Relaxed structures: P-6m2 MoP(10-10) on Pn-3m Ag2O(100)

9 cells of MoP(10-10) on 4 of Ag2O(100), with [1-210] along [010]; the film is strained by −0.9% and −2.4% in the plane and +1.0% along its normal. The learned potential PET-MAD placed the film on the substrate, for up to three pairs of terminations. DFT then relaxed up to 6 Å on each side of the interface, with the rest of the substrate held and the rest of the film rigid, and the same atoms of each slab alone.

The interface (80 Ag, 45 Mo, 40 O and 45 P atoms), relaxed in r2SCAN+rVV10:
210
Lattice="9.4571 0 0 0 9.4571 0 0 0 50.4" pbc="T T F"
Ag 3.579 1.167 7.498
Ag 8.308 1.167 7.498
Ag 3.579 5.896 7.498
Ag 8.308 5.896 7.498
O 2.055 2.689 7.724
O 6.784 2.689 7.724
O 2.055 7.417 7.724
O 6.784 7.417 7.724
Ag 1.121 1.397 8.995
Ag 5.849 1.397 8.995
Ag 3.346 3.624 8.996
Ag 8.075 3.624 8.996
Ag 1.121 6.126 8.995
Ag 5.849 6.126 8.995
Ag 3.346 8.352 8.996
Ag 8.075 8.352 8.996
O 0.004 0.011 10.084
O 4.733 0.011 10.084
O 0.004 4.739 10.084
O 4.733 4.739 10.084
Ag 3.56 1.176 11.315
Ag 8.288 1.176 11.315
Ag 1.177 3.559 11.299
Ag 5.906 3.559 11.299
Ag 3.56 5.904 11.315
Ag 8.288 5.904 11.315
Ag 1.177 8.288 11.299
Ag 5.906 8.288 11.299
O 2.364 2.364 12.494
O 7.093 2.364 12.494
O 2.364 7.093 12.494
O 7.093 7.093 12.494
Ag 1.182 1.182 13.676
Ag 5.911 1.182 13.676
Ag 3.546 3.546 13.676
Ag 8.275 3.546 13.676
Ag 1.182 5.911 13.676
Ag 5.911 5.911 13.676
Ag 3.546 8.275 13.676
Ag 8.275 8.275 13.676
O 0 0 14.858
O 4.729 0 14.858
O 0 4.729 14.858
O 4.729 4.729 14.858
Ag 3.546 1.182 16.041
Ag 8.275 1.182 16.041
Ag 1.182 3.546 16.041
Ag 5.911 3.546 16.041
Ag 3.546 5.911 16.041
Ag 8.275 5.911 16.041
Ag 1.182 8.275 16.041
Ag 5.911 8.275 16.041
O 2.364 2.364 17.223
O 7.093 2.364 17.223
O 2.364 7.093 17.223
O 7.093 7.093 17.223
Ag 1.182 1.182 18.405
Ag 5.911 1.182 18.405
Ag 3.546 3.546 18.405
Ag 8.275 3.546 18.405
Ag 1.182 5.911 18.405
Ag 5.911 5.911 18.405
Ag 3.546 8.275 18.405
Ag 8.275 8.275 18.405
O 0 0 19.587
O 4.729 0 19.587
O 0 4.729 19.587
O 4.729 4.729 19.587
Ag 3.546 1.182 20.769
Ag 8.275 1.182 20.769
Ag 1.182 3.546 20.769
Ag 5.911 3.546 20.769
Ag 3.546 5.911 20.769
Ag 8.275 5.911 20.769
Ag 1.182 8.275 20.769
Ag 5.911 8.275 20.769
O 2.364 2.364 21.951
O 7.093 2.364 21.951
O 2.364 7.093 21.951
O 7.093 7.093 21.951
Ag 1.182 1.182 23.133
Ag 5.911 1.182 23.133
Ag 3.546 3.546 23.133
Ag 8.275 3.546 23.133
Ag 1.182 5.911 23.133
Ag 5.911 5.911 23.133
Ag 3.546 8.275 23.133
Ag 8.275 8.275 23.133
O 0 0 24.316
O 4.729 0 24.316
O 0 4.729 24.316
O 4.729 4.729 24.316
Ag 8.343 1.518 25.269
Ag 3.748 1.64 25.29
Ag 5.634 7.774 25.33
Ag 6.14 3.632 25.39
Ag 1.47 3.862 25.492
Ag 8.126 5.777 25.494
Ag 1.07 8.058 25.486
Ag 3.481 5.887 25.558
Ag 5.94 0.73 26.685
Ag 1.375 1.289 26.678
O 2.862 2.944 26.735
O 7.641 2.932 26.67
O 6.645 6.52 26.733
O 2.224 6.949 26.815
Ag 3.542 8.776 27.094
Ag 7.959 8.131 27.202
O 9.166 0.304 27.544
Ag 9.097 4.123 27.754
Ag 5.056 3.144 27.889
Ag 7.602 1.774 28.574
Ag 6.718 5.481 28.579
Ag 2.064 2.758 28.892
Ag 5.659 8.548 28.912
Ag 2.552 6.811 28.971
Ag 1.122 9.359 29.122
O 4.011 4.771 29.233
O 4.083 1.506 29.304
O 0.971 4.894 29.308
P 7.191 1.579 30.848
P 4.097 4.728 30.789
P 7.186 4.723 30.766
P 4.06 7.892 30.796
P 7.242 7.903 30.832
P 4.102 1.552 30.853
P 0.903 1.664 30.886
P 0.865 4.788 30.875
P 0.878 7.802 30.926
Mo 8.786 0.014 31.946
Mo 2.512 3.166 31.887
Mo 5.626 3.167 31.941
Mo 8.746 3.173 31.907
Mo 2.521 6.319 31.917
Mo 5.638 6.323 31.923
Mo 5.652 9.442 31.938
Mo 2.464 9.454 31.91
Mo 8.738 6.327 31.953
P 2.481 1.596 33.742
P 2.483 4.719 33.745
P 5.634 1.586 33.76
P 8.783 1.602 33.758
P 5.634 4.735 33.752
P 8.779 4.723 33.761
P 2.483 7.891 33.759
P 5.632 7.879 33.768
P 8.786 7.891 33.775
Mo 0.91 0.012 34.724
Mo 4.051 0.007 34.714
Mo 7.21 0.009 34.721
Mo 0.903 3.16 34.733
Mo 4.058 3.16 34.72
Mo 7.205 3.16 34.737
Mo 0.909 6.309 34.724
Mo 4.055 6.312 34.717
Mo 7.208 6.31 34.733
P 0.905 1.584 36.587
P 4.057 1.584 36.587
P 7.21 1.584 36.587
P 0.905 4.736 36.587
P 4.057 4.736 36.587
P 7.21 4.736 36.587
P 0.905 7.888 36.587
P 4.057 7.888 36.587
P 7.21 7.888 36.587
Mo 2.481 0.009 37.543
Mo 5.633 0.009 37.543
Mo 8.785 0.009 37.543
Mo 2.481 3.161 37.543
Mo 5.633 3.161 37.543
Mo 8.785 3.161 37.543
Mo 2.481 6.314 37.543
Mo 5.633 6.314 37.543
Mo 8.785 6.314 37.543
P 2.48 1.587 39.41
P 5.633 1.587 39.41
P 8.785 1.587 39.41
P 2.48 4.739 39.41
P 5.633 4.739 39.41
P 8.785 4.739 39.41
P 2.48 7.891 39.41
P 5.633 7.891 39.41
P 8.785 7.891 39.41
Mo 0.904 0.012 40.36
Mo 4.057 0.012 40.36
Mo 7.209 0.012 40.36
Mo 0.904 3.164 40.36
Mo 4.057 3.164 40.36
Mo 7.209 3.164 40.36
Mo 0.904 6.317 40.36
Mo 4.057 6.317 40.36
Mo 7.209 6.317 40.36
P 0.906 1.588 42.261
P 4.058 1.588 42.261
P 7.211 1.588 42.261
P 0.906 4.741 42.261
P 4.058 4.741 42.261
P 7.211 4.741 42.261
P 0.906 7.893 42.261
P 4.058 7.893 42.261
P 7.211 7.893 42.261
Mo 2.481 0.014 43.011
Mo 5.633 0.014 43.011
Mo 8.786 0.014 43.011
Mo 2.481 3.166 43.011
Mo 5.633 3.166 43.011
Mo 8.786 3.166 43.011
Mo 2.481 6.318 43.011
Mo 5.633 6.318 43.011
Mo 8.786 6.318 43.011

The strained slab of P-6m2 MoP(10-10) alone (45 Mo and 45 P atoms), relaxed in r2SCAN+rVV10:
90
Lattice="9.4571 0 0 0 9.4571 0 0 0 25.6" pbc="T T F"
P 0.903 1.573 6.66
P 4.055 1.573 6.66
P 7.208 1.573 6.66
P 0.903 4.725 6.66
P 4.055 4.726 6.66
P 7.208 4.725 6.66
P 0.903 7.878 6.66
P 4.055 7.878 6.66
P 7.208 7.878 6.66
Mo 2.479 3.149 7.762
Mo 5.632 3.149 7.762
Mo 8.784 3.149 7.762
Mo 2.479 6.301 7.762
Mo 5.632 6.301 7.762
Mo 8.784 6.301 7.762
Mo 2.479 9.454 7.762
Mo 5.632 9.454 7.762
Mo 8.784 9.454 7.762
P 2.479 1.573 9.574
P 5.632 1.573 9.574
P 8.784 1.573 9.574
P 2.479 4.725 9.574
P 5.632 4.725 9.574
P 8.784 4.725 9.574
P 2.479 7.878 9.574
P 5.632 7.878 9.574
P 8.784 7.878 9.574
Mo 0.903 3.149 10.546
Mo 4.055 3.149 10.546
Mo 7.208 3.149 10.546
Mo 0.903 6.301 10.546
Mo 4.055 6.301 10.546
Mo 7.208 6.301 10.546
Mo 0.903 9.454 10.546
Mo 4.055 9.454 10.546
Mo 7.208 9.454 10.546
P 0.903 1.573 12.406
P 4.056 1.573 12.406
P 7.208 1.573 12.406
P 0.903 4.725 12.406
P 4.056 4.725 12.406
P 7.208 4.725 12.406
P 0.903 7.877 12.406
P 4.056 7.877 12.406
P 7.208 7.877 12.406
Mo 2.479 3.15 13.361
Mo 5.631 3.15 13.361
Mo 8.784 3.15 13.361
Mo 2.479 6.303 13.361
Mo 5.631 6.303 13.361
Mo 8.784 6.303 13.361
Mo 2.479 9.455 13.361
Mo 5.631 9.455 13.361
Mo 8.784 9.455 13.361
P 2.479 1.576 15.228
P 5.631 1.576 15.228
P 8.784 1.576 15.228
P 2.479 4.728 15.228
P 5.631 4.728 15.228
P 8.784 4.728 15.228
P 2.479 7.88 15.228
P 5.631 7.88 15.228
P 8.784 7.88 15.228
Mo 0.903 0.001 16.179
Mo 4.055 0.001 16.179
Mo 7.207 0.001 16.179
Mo 0.903 3.154 16.179
Mo 4.055 3.154 16.179
Mo 7.207 3.154 16.179
Mo 0.903 6.306 16.179
Mo 4.055 6.306 16.179
Mo 7.207 6.306 16.179
P 0.904 1.577 18.079
P 4.057 1.577 18.079
P 7.209 1.577 18.079
P 0.904 4.73 18.079
P 4.057 4.73 18.079
P 7.209 4.73 18.079
P 0.904 7.882 18.079
P 4.057 7.882 18.079
P 7.209 7.882 18.079
Mo 2.479 0.003 18.829
Mo 5.632 0.003 18.829
Mo 8.784 0.003 18.829
Mo 2.479 3.155 18.829
Mo 5.632 3.155 18.829
Mo 8.784 3.155 18.829
Mo 2.479 6.307 18.829
Mo 5.632 6.307 18.829
Mo 8.784 6.307 18.829
